Relaxed structures from a DFT study of an O vacancy near the interface of amorphous HfO2 on amorphous InGaZnO4

They can include metastable forms and reference structures, such as a clean host or a free molecule. Learned potentials proposed many of the starting structures, and made any amorphous part.

A periodic cell (Ga20Hf40In20O159Zn20), relaxed in HSE06:
259
Lattice="11 0 0 0 11 0 0 0 26.3517" pbc="T T T"
O 7.877 1.1 0.035
O 6.057 8.457 0.14
In 1.919 9.36 0.107
O 4.694 5.208 0.208
O 5.12 0.128 0.569
Ga 0.783 4.372 0.737
In 9.576 2.054 0.974
O 10.42 5.666 0.957
O 3.56 7.931 0.958
O 0.294 8.018 1.02
Zn 5.124 2.091 1.103
O 7.724 9.818 1.516
O 7.234 5.591 1.618
Zn 7.045 7.674 1.701
In 9.783 9.546 1.83
In 4.787 9.558 1.848
In 1.893 1.086 1.946
O 0.749 10.357 1.865
Zn 7.203 0.631 2.009
O 0.718 2.898 2.002
O 1.906 5.42 1.95
O 6.594 2.545 2.288
Ga 8.999 5.569 2.28
O 3.636 2.193 2.364
Ga 0.626 6.778 2.373
O 8.869 7.527 2.375
Zn 6.114 4.369 2.618
O 9.158 0.976 2.738
O 9.209 3.74 2.681
In 3.56 6.736 2.689
Zn 2.91 3.862 2.869
O 5.448 7.832 2.923
O 3.192 10.426 2.901
O 1.812 7.841 3.28
O 5.882 10.91 3.406
O 4.514 4.927 3.456
O 10.488 5.962 3.645
Ga 1.521 9.669 3.593
Zn 4.208 0.91 3.794
Zn 8.059 2.539 3.783
In 0.094 3.902 3.829
O 10.352 9.384 3.943
O 1.218 0.666 4.139
In 10.187 0.455 4.627
O 2.008 4.119 4.59
O 7.731 6.035 4.583
In 9.211 7.652 4.551
Ga 6.885 10.426 4.843
O 3.722 6.853 4.928
In 5.914 7.263 4.857
O 7.395 8.719 5.047
O 6.814 3.237 5.128
O 10.266 2.672 5.239
O 8.199 0.689 5.297
O 3.741 1.727 5.475
O 2.059 9.465 5.462
In 3.692 4.813 5.557
Ga 7.296 4.814 5.888
In 2.021 0.627 6.122
Zn 5.456 2.146 6.105
Ga 3.009 8.044 6.103
O 5.981 0.085 6.332
O 5.666 5.633 6.303
O 9.964 7.517 6.505
O 10.964 10.764 6.527
O 4.781 8.459 6.697
Zn 0.422 8.818 6.785
Ga 10.663 3.058 6.984
Ga 7.762 0.979 7.118
O 8.345 4.9 7.417
O 1.875 7.426 7.386
O 0.095 4.77 7.471
Ga 4.894 10.135 7.465
O 1.018 1.923 7.639
O 3.34 4.511 7.573
Ga 9.78 6.092 7.602
O 3.155 10.688 7.717
O 6.482 2.216 7.759
O 9.216 2.176 7.801
Zn 5.54 6.951 7.756
Zn 1.782 5.607 8.075
O 8.462 10.61 8.132
In 10.409 0.386 8.458
O 7.182 7.277 8.704
In 7.811 3.454 8.935
O 0.612 9.519 8.854
O 5.75 10.372 9.046
Zn 2.054 2.244 9.185
Ga 4.222 4.515 9.274
O 4.516 6.421 9.282
In 7.566 9.181 9.274
Ga 2.394 9.976 9.263
O 10.243 6.663 9.352
Zn 5.53 1.361 9.459
O 3.955 2.667 9.566
O 6.117 4.473 10.011
O 3.638 8.88 10.033
O 2.416 5.37 10.119
Ga 10.905 8.314 10.075
O 2.179 0.445 10.292
O 7.197 1.947 10.307
O 10.116 0.897 10.421
O 9.006 3.951 10.625
In 6.335 6.587 10.559
Ga 3.159 7.113 10.554
O 9.283 9.011 10.609
Ga 9.628 5.673 10.795
O 1.368 2.725 10.963
O 1.393 7.865 11.078
O 6.5 8.755 11.098
Ga 4.928 9.811 11.112
O 5.059 0.637 11.306
In 8.345 0.655 11.375
Zn 0.674 0.581 11.563
In 3.411 1.818 11.573
Ga 1.715 4.382 11.633
O 8.178 6.417 11.623
Zn 6.809 3.342 11.702
O 0.006 5.184 11.904
O 4.552 6.718 11.879
O 3.499 3.886 12.162
In 9.883 3.214 12.463
In 8.586 8.43 12.536
O 0.314 9.922 12.574
O 4.264 9.391 12.8
O 7.958 2.149 12.904
Ga 4.47 5.205 12.877
Ga 1.056 8.288 12.957
O 8.104 10.488 13.019
O 6.2 4.516 13.146
O 10.786 1.535 13.191
O 2.652 0.985 13.308
O 10.391 7.456 13.35
O 2.013 6.666 13.454
Zn 5.546 8.251 13.528
O 1.169 3.889 13.577
Zn 7.777 5.791 13.715
O 7.25 7.622 13.845
O 9.389 4.583 13.983
Zn 10.296 10.695 13.951
Hf 0.232 5.695 14.116
Zn 3.271 10.293 14.136
Hf 1.438 2.091 14.439
Hf 7.453 0.936 14.624
O 4.271 5.487 14.705
O 1.863 8.819 14.742
O 5.678 2.219 15.037
Hf 5.692 4.2 15.345
Hf 2.995 7.095 15.271
O 4.721 8.169 15.353
O 9.001 10.866 15.392
O 0.7 0.29 15.517
O 8.461 2.331 15.712
O 7.343 5.193 15.687
O 6.117 10.797 15.725
O 2.893 2.598 15.805
O 1.658 5.605 15.82
O 0.112 2.782 15.899
O 10.213 5.983 15.899
O 3.386 10.707 16.041
Hf 9.201 4.24 16.18
Hf 4.526 1.247 16.485
Hf 10.042 1.137 16.572
Hf 1.318 9.681 16.697
Hf 5.825 9.029 16.798
O 7.48 7.993 16.916
O 2.399 7.799 17.132
O 10.812 8.224 17.104
O 5.372 4.223 17.272
Hf 1.766 3.335 17.426
Hf 0.609 6.375 17.429
O 10.873 4.297 17.643
O 10.465 10.553 17.803
O 8.303 4.574 17.939
O 5.846 1.43 18.02
O 5.08 7.382 17.953
Hf 6.767 6.076 18.066
Hf 9.039 8.719 18.099
O 3.465 2.241 18.213
O 9.315 1.934 18.284
O 2.285 10.187 18.32
O 1.017 1.901 18.521
O 2.095 5.115 18.539
O 7.935 10.339 18.539
O 5.097 9.882 18.559
Hf 5.222 3.169 19.069
O 8.11 7.131 19.146
Hf 3.567 8.45 19.067
Hf 9.81 3.727 19.293
O 10.593 6.112 19.288
Hf 9.656 0.377 19.615
Hf 2.501 0.813 19.609
O 5.816 5.219 19.615
Hf 6.294 0.228 19.741
O 1.716 7.724 19.706
O 9.973 8.847 19.928
O 6.804 2.516 20.171
O 4.517 1.217 20.364
Hf 1.358 5.723 20.368
O 0.508 0.123 20.531
O 8.623 4.747 20.507
O 4.061 3.788 20.636
O 2.923 9.939 20.598
O 9.716 2.144 20.719
O 0.409 3.986 20.683
Hf 9.261 6.684 20.838
O 4.35 7.61 20.808
O 8.08 0.159 20.872
Hf 0.784 9.099 21.027
O 2.219 1.957 21.311
Hf 4.641 5.576 21.401
O 5.958 9.975 21.477
Hf 7.468 3.597 21.737
O 0.16 6.991 21.73
O 7.936 7.849 21.811
Hf 0.344 2.209 21.886
O 2.563 5.919 21.938
Hf 4.059 2.335 22.223
O 6.481 5.352 22.203
Hf 4.106 9.423 22.245
Hf 7.916 9.805 22.377
O 10.043 9.642 22.462
O 2.04 8.698 22.589
O 6.103 2.389 22.82
O 8.989 5.604 22.788
O 4.229 4.291 23.047
O 3.927 0.267 23.071
O 8.662 2.859 23.182
Hf 1.502 6.942 23.447
O 0.581 0.813 23.456
O 0.277 3.396 23.493
Hf 7.45 6.759 23.54
O 8.514 0.104 24
O 4.425 8.503 23.973
O 3.044 2.34 24.08
O 7.385 8.731 24.093
Hf 9.603 4.405 24.337
Hf 10.418 10.361 24.345
Hf 7.264 1.927 24.51
O 6.096 0.19 24.59
O 0.12 5.894 24.612
O 5.907 6.173 24.632
O 0.374 8.432 24.578
O 2.956 6.238 24.703
Hf 1.071 2.107 25.028
Hf 3.779 4.258 25.007
Hf 4.162 0.753 25.063
O 8.563 6.302 25.222
O 7.846 3.729 25.348
O 5.17 2.552 25.524
Hf 4.536 7.312 25.545
Hf 10.219 7.287 25.806
Hf 7.303 9.998 25.77
O 10.765 0.759 25.908
O 2.035 3.83 25.884
O 9.325 9.245 25.894
O 10.514 3.342 25.971
O 2.477 1.121 26.241
Zn 6.695 5.04 26.15

A periodic cell (Ga20Hf40In20O159Zn20, charge +1, net moment 1 μB), relaxed in HSE06:
259
Lattice="11 0 0 0 11 0 0 0 26.3517" pbc="T T T"
O 7.904 1.112 0.013
O 4.684 5.303 0.19
O 6.047 8.394 0.156
In 1.75 9.359 0.273
O 5.229 0.073 0.487
Ga 0.795 4.333 0.741
O 3.404 8.185 0.785
O 10.413 5.641 0.932
In 9.593 2.058 0.993
Zn 5.243 2.057 1.088
O 0.231 8.008 1.115
O 7.684 9.8 1.494
O 7.227 5.504 1.663
Zn 7.025 7.576 1.69
In 4.844 9.587 1.848
O 0.738 10.34 1.828
O 1.916 5.428 1.9
In 9.717 9.56 1.905
Zn 7.268 0.614 2.043
In 1.875 1.058 1.976
O 0.705 2.843 1.977
O 3.634 2.147 2.222
O 6.654 2.475 2.324
Ga 8.998 5.524 2.286
Ga 0.621 6.742 2.417
O 8.845 7.5 2.36
In 3.554 6.717 2.641
O 9.253 0.818 2.681
O 9.227 3.666 2.673
Zn 2.976 3.827 2.838
O 5.375 7.796 2.848
O 3.177 10.416 2.833
Zn 6.234 4.284 2.876
O 1.851 7.836 3.223
O 4.52 4.917 3.417
O 5.859 10.888 3.382
O 10.472 5.916 3.638
Ga 1.538 9.644 3.63
Zn 4.199 0.905 3.756
In 0.11 3.851 3.84
Zn 8.134 2.484 3.891
O 10.394 9.334 3.948
O 1.219 0.626 4.111
O 2.027 4.086 4.52
O 7.704 6.03 4.547
In 9.187 7.625 4.558
In 10.194 0.404 4.658
In 5.873 7.27 4.837
Ga 6.858 10.435 4.838
O 3.703 6.836 4.904
O 6.745 3.325 5.018
O 7.372 8.723 4.96
O 8.171 0.736 5.24
O 10.232 2.633 5.23
O 3.724 1.71 5.421
O 2.092 9.455 5.452
In 3.694 4.79 5.555
Ga 7.278 4.84 5.896
In 2.028 0.615 6.133
Zn 5.42 2.189 6.088
Ga 3.016 8.021 6.11
O 5.974 0.1 6.318
O 5.659 5.662 6.301
O 9.95 7.51 6.499
O 10.978 10.739 6.524
O 4.789 8.462 6.674
Zn 0.419 8.792 6.818
Ga 10.644 3.046 6.986
Ga 7.74 0.983 7.112
O 0.091 4.762 7.436
O 8.343 4.892 7.403
O 1.866 7.417 7.38
Ga 4.894 10.135 7.459
O 1.005 1.911 7.635
O 3.326 4.501 7.576
Ga 9.777 6.084 7.602
O 6.474 2.249 7.712
O 3.155 10.684 7.721
O 9.2 2.165 7.795
Zn 5.543 6.963 7.764
Zn 1.773 5.595 8.082
O 8.464 10.586 8.068
In 10.395 0.376 8.463
O 7.188 7.278 8.709
In 7.795 3.462 8.932
O 0.612 9.516 8.857
O 5.763 10.385 9.029
Zn 2.041 2.241 9.19
Ga 4.212 4.513 9.277
O 4.509 6.425 9.281
O 10.253 6.65 9.349
In 7.569 9.188 9.27
Ga 2.395 9.977 9.275
Zn 5.506 1.359 9.452
O 3.945 2.659 9.569
O 6.104 4.475 10.024
O 3.645 8.884 10.042
O 2.412 5.367 10.126
Ga 10.906 8.305 10.078
O 2.172 0.445 10.302
O 7.174 1.949 10.284
O 10.086 0.894 10.426
O 8.998 3.948 10.623
In 6.332 6.591 10.56
Ga 3.159 7.114 10.558
O 9.285 9.007 10.607
Ga 9.625 5.669 10.795
O 1.354 2.717 10.975
O 1.396 7.868 11.084
O 6.504 8.764 11.105
Ga 4.924 9.807 11.136
O 5.062 0.63 11.314
In 8.3 0.647 11.365
Zn 0.652 0.591 11.557
In 3.409 1.809 11.58
Ga 1.712 4.376 11.634
O 8.176 6.412 11.629
Zn 6.786 3.345 11.695
O 0 5.178 11.912
O 4.552 6.72 11.888
O 3.498 3.881 12.164
In 9.862 3.208 12.457
In 8.576 8.427 12.529
O 0.338 9.943 12.595
O 4.259 9.386 12.824
O 7.932 2.147 12.898
Ga 4.465 5.202 12.878
Ga 1.056 8.3 12.959
O 8.132 10.494 13.035
O 10.778 1.546 13.214
O 6.196 4.514 13.162
O 2.672 0.998 13.338
O 10.392 7.463 13.346
O 2.011 6.684 13.47
Zn 5.542 8.235 13.532
O 1.183 3.904 13.592
Zn 7.777 5.793 13.702
O 7.25 7.623 13.854
Zn 10.256 10.698 13.933
O 9.388 4.583 13.989
Hf 0.232 5.704 14.108
Zn 3.261 10.297 14.15
Hf 1.434 2.102 14.438
Hf 7.448 0.95 14.626
O 4.265 5.49 14.71
O 1.862 8.826 14.772
O 5.679 2.23 15.053
Hf 5.695 4.214 15.344
Hf 2.993 7.099 15.281
O 4.725 8.161 15.371
O 8.989 10.873 15.409
O 0.699 0.297 15.542
O 8.464 2.346 15.705
O 7.343 5.212 15.699
O 6.109 10.812 15.739
O 2.89 2.594 15.824
O 1.665 5.611 15.838
O 0.123 2.788 15.92
O 10.218 6.002 15.896
O 3.393 10.694 16.074
Hf 9.201 4.257 16.17
Hf 4.521 1.254 16.488
Hf 10.039 1.145 16.564
Hf 1.329 9.694 16.705
Hf 5.803 9.052 16.8
O 7.468 8.031 16.936
O 10.809 8.245 17.131
O 2.403 7.811 17.159
O 5.381 4.246 17.283
Hf 1.765 3.351 17.429
Hf 0.609 6.389 17.425
O 10.881 4.326 17.635
O 10.448 10.58 17.837
O 8.311 4.606 17.943
O 5.841 1.44 18.031
O 5.072 7.405 17.989
Hf 6.767 6.096 18.064
Hf 9.034 8.747 18.108
O 3.464 2.254 18.228
O 9.325 1.983 18.275
O 2.273 10.199 18.359
O 1.02 1.947 18.581
O 2.1 5.125 18.555
O 5.091 9.902 18.588
O 7.937 10.377 18.575
Hf 5.224 3.187 19.065
O 8.121 7.147 19.144
Hf 3.568 8.467 19.08
Hf 9.813 3.782 19.279
O 10.612 6.11 19.305
Hf 9.625 0.44 19.607
Hf 2.501 0.845 19.614
O 5.813 5.242 19.624
Hf 6.291 0.245 19.749
O 1.731 7.741 19.746
O 9.966 8.816 19.96
O 6.81 2.515 20.163
O 4.517 1.241 20.375
Hf 1.377 5.732 20.377
O 8.621 4.787 20.505
O 0.448 0.156 20.574
O 4.067 3.802 20.648
O 2.917 9.97 20.637
O 9.655 2.213 20.729
O 0.41 4.006 20.714
Hf 9.277 6.714 20.833
O 8.09 0.162 20.913
O 4.361 7.634 20.879
Hf 0.757 9.115 21.032
O 2.213 1.965 21.341
Hf 4.68 5.571 21.415
O 5.953 9.973 21.499
Hf 7.531 3.562 21.719
O 0.179 6.993 21.749
O 7.923 7.84 21.824
Hf 0.321 2.232 21.861
O 2.585 5.933 21.967
Hf 4.068 2.336 22.218
O 6.511 5.298 22.207
Hf 4.088 9.433 22.241
Hf 7.884 9.795 22.392
O 2.01 8.729 22.606
O 10.069 9.519 22.557
O 6.134 2.401 22.819
O 9.012 5.596 22.799
O 3.968 0.307 23.012
O 4.213 4.263 23.077
O 8.723 2.849 23.209
O 0.541 0.816 23.425
Hf 1.555 6.965 23.428
O 0.326 3.391 23.526
Hf 7.457 6.743 23.536
O 8.531 0.1 23.987
O 7.294 8.725 24.088
O 3.052 2.284 24.159
O 4.207 8.742 24.155
Hf 9.6 4.427 24.348
Hf 10.405 10.376 24.354
O 6.143 0.19 24.515
Hf 7.301 1.94 24.499
O 5.844 6.229 24.54
O 0.103 6.023 24.574
O 2.944 6.21 24.714
O 0.671 8.625 24.91
Hf 4.237 0.712 25
Hf 1.066 2.079 24.969
Hf 3.792 4.252 25.032
O 8.559 6.327 25.242
O 7.82 3.785 25.31
O 5.182 2.547 25.536
Hf 4.516 7.356 25.518
O 9.305 9.209 25.844
Hf 7.272 9.99 25.77
O 10.805 0.761 25.92
O 10.534 3.341 25.948
Hf 10.219 7.293 25.86
O 2.104 3.658 25.992
O 2.463 0.357 26.055
Zn 6.663 5.053 26.184
